Relaxed structures: AgNbO3/CaSnO3 on GdScO3(001)

Each layer is strained to the substrate's lattice, and an alloy is one ordered cell. In a superlattice, the layers' middles were held while the interfaces relaxed.

A superlattice of the two layers (Ag11Ca13Nb11O72Sn13), relaxed in r2SCAN:
120
Lattice="5.601 0 0 0 5.601 0 0 0.3625 47.1539" pbc="T T T"
Nb 5.577 0.002 0.032
Sn 2.809 2.805 0.003
O 3.945 1.046 0.213
O 4.541 3.895 0.211
O 0.379 0.058 1.947
Ag 0.021 2.749 1.948
O 2.405 2.844 1.988
Ag 2.768 5.547 1.956
O 4.39 1.625 3.662
O 4.039 4.428 3.656
Nb 2.827 2.656 3.892
Nb 5.579 5.465 3.928
O 1.596 1.265 4.179
O 1.217 4.079 4.168
O 5.248 0.115 5.862
Ag 5.599 2.834 5.874
O 3.148 2.92 5.862
Ag 2.798 5.633 5.88
O 1.271 1.659 7.568
O 1.53 4.459 7.568
Nb 0 0.132 7.817
Nb 2.8 2.932 7.817
O 4.071 1.406 8.066
O 4.33 4.206 8.066
O 0.358 0.165 9.771
Ag 2.805 0.165 9.771
O 2.442 2.965 9.771
Ag 5.597 2.965 9.771
O 4.33 1.725 11.476
O 4.071 4.525 11.476
Nb 0 0.198 11.725
Nb 2.8 2.998 11.725
O 1.53 1.471 11.974
O 1.271 4.272 11.974
Ag 2.796 0.231 13.679
O 5.243 0.231 13.679
Ag 0.004 3.031 13.679
O 3.159 3.031 13.679
O 1.241 1.827 15.372
O 1.556 4.627 15.394
Nb 5.571 0.46 15.635
Nb 2.827 3.259 15.629
O 4.034 1.521 15.884
O 4.361 4.321 15.892
O 0.345 0.34 17.589
Ag 2.738 0.363 17.559
Ag 0.069 3.142 17.574
O 2.437 3.088 17.588
O 4.409 4.304 19.212
O 3.979 1.467 19.336
Nb 2.85 3.308 19.528
Nb 5.569 0.476 19.552
O 1.668 4.739 19.842
O 1.246 1.833 19.852
O 3.232 3.019 21.422
O 5.138 5.752 21.438
Ca 2.774 0.646 21.526
Ag 0.032 3.282 21.564
O 1.201 1.966 23.04
O 1.802 4.898 23.132
Sn 0.046 0.307 23.464
Sn 2.816 3.163 23.472
O 3.965 1.485 23.794
O 4.467 4.314 23.956
O 0.578 0.56 25.444
Ca 5.547 2.871 25.447
O 2.237 3.339 25.443
Ca 2.88 5.692 25.399
O 3.932 1.482 26.971
O 4.499 4.269 27.008
Sn 0.007 0.35 27.416
Sn 2.809 3.153 27.416
O 1.129 2.02 27.843
O 1.685 4.82 27.845
Ca 2.737 0.626 29.387
O 3.379 2.944 29.392
Ca 0.066 3.428 29.381
O 5.028 5.753 29.391
O 1.119 2.035 30.94
O 1.682 4.836 30.94
Sn 0 0.363 31.364
Sn 2.8 3.163 31.364
O 3.919 1.49 31.788
O 4.482 4.291 31.788
O 0.574 0.572 33.338
Ca 5.538 2.893 33.338
O 2.226 3.372 33.338
Ca 2.864 5.693 33.338
O 3.919 1.49 34.888
O 4.482 4.291 34.888
Sn 0 0.363 35.312
Sn 2.8 3.163 35.312
O 1.119 2.035 35.736
O 1.682 4.836 35.736
Ca 2.737 0.633 37.285
O 3.375 2.954 37.285
Ca 0.063 3.433 37.285
O 5.027 5.754 37.285
O 1.118 2.035 38.838
O 1.683 4.836 38.839
Sn -0.001 0.362 39.258
Sn 2.801 3.162 39.258
O 3.921 1.491 39.689
O 4.48 4.292 39.691
O 0.574 0.567 41.233
Ca 5.536 2.89 41.239
O 2.227 3.367 41.235
Ca 2.865 5.688 41.236
O 3.916 1.476 42.797
O 4.485 4.28 42.808
Sn 0.007 0.355 43.204
Sn 2.792 3.151 43.207
O 1.109 2.034 43.631
O 1.687 4.834 43.631
Ca 2.753 0.598 45.206
O 3.346 2.956 45.178
Ca 0.051 3.413 45.208
O 5.094 5.791 45.202
O 1.175 1.879 46.724
O 1.572 4.744 46.707
